Relaxed structures: MgS0.5Te0.5/ZnTe on ZnTe(001)

Each layer is strained to the substrate's lattice, and an alloy is one quasirandom cell.

A superlattice of the two layers (Mg24S14Te34Zn24), relaxed in r2SCAN:
96
Lattice="8.6083 0 0 0 8.6083 0 0 0 36.0854" pbc="T T T"
Mg 4.482 4.296 0.848
Mg 8.435 4.259 0.786
Mg 0.004 0.05 0.917
Mg 4.3 8.605 0.984
S 6.488 0.033 2.23
S 2.117 0.038 2.262
Te 2.124 4.263 2.322
S 6.488 4.269 2.29
Mg 6.602 6.48 3.484
Mg 6.469 2.12 3.618
Mg 1.985 6.66 3.699
Mg 2.139 1.942 3.839
S 4.372 2.073 5.005
S 8.535 2.075 5.013
S 8.528 6.529 5.027
Te 4.365 6.536 5.093
Mg 8.586 4.296 6.205
Mg 8.411 0.01 6.425
Mg 4.318 4.093 6.41
Mg 4.495 0.227 6.64
Te 2.086 0.076 8.023
S 6.523 0.074 8.031
Te 2.084 4.239 8.011
Te 6.52 4.241 8.045
Mg 6.454 6.657 9.439
Mg 6.653 1.955 9.644
Mg 2.153 6.458 9.645
Mg 1.958 2.158 9.85
Te 4.37 2.09 11.24
S 8.536 2.09 11.247
Te 4.372 6.53 11.27
Te 8.535 6.529 11.26
Mg 8.382 4.116 12.644
Mg 8.599 0.207 12.864
Mg 4.517 4.297 12.877
Mg 4.312 0.024 13.087
Te 2.072 4.244 14.185
S 2.078 0.086 14.256
S 6.534 0.077 14.27
S 6.537 4.24 14.274
Mg 6.68 6.47 15.444
Mg 1.925 6.625 15.58
Mg 6.489 2.145 15.669
Mg 2.127 2.013 15.806
Te 4.338 6.477 16.922
S 4.34 2.125 16.984
S 8.575 2.127 17.034
S 8.567 6.49 17.029
Zn 8.572 0.017 18.248
Zn 8.598 4.286 18.217
Zn 4.34 0.148 18.316
Zn 4.319 4.148 18.265
Te 2.137 0.025 19.783
Te 6.474 0.028 19.847
Te 2.141 4.278 19.769
Te 6.472 4.28 19.799
Zn 2.13 2.153 21.346
Zn 6.453 6.449 21.331
Zn 2.159 6.454 21.291
Zn 6.485 2.164 21.388
Te 0.014 2.158 22.924
Te 4.298 2.156 22.881
Te 0.012 6.455 22.86
Te 4.297 6.453 22.865
Zn 0.013 4.326 24.436
Zn 4.303 4.308 24.427
Zn 0.011 8.591 24.432
Zn 4.304 8.604 24.423
Te 2.159 4.308 25.976
Te 6.46 4.308 25.969
Te 2.158 8.604 25.976
Te 6.459 8.604 25.968
Zn 2.153 2.153 27.52
Zn 6.457 2.152 27.518
Zn 2.153 6.454 27.521
Zn 6.457 6.456 27.521
Te 0.004 2.143 29.064
Te 4.303 2.148 29.063
Te 0.004 6.441 29.063
Te 4.303 6.443 29.057
Zn 0.001 4.29 30.618
Zn 4.307 4.301 30.613
Zn 0.022 8.591 30.606
Zn 4.285 8.59 30.595
Te 6.452 8.583 32.105
Te 2.159 4.308 32.163
Te 6.453 4.297 32.159
Te 2.16 8.599 32.164
Zn 6.439 2.102 33.653
Zn 2.183 2.156 33.704
Zn 2.154 6.451 33.729
Zn 6.456 6.47 33.689
Te 4.332 2.111 35.247
Te 8.593 2.117 35.173
Te 8.59 6.488 35.247
Te 4.324 6.484 35.258
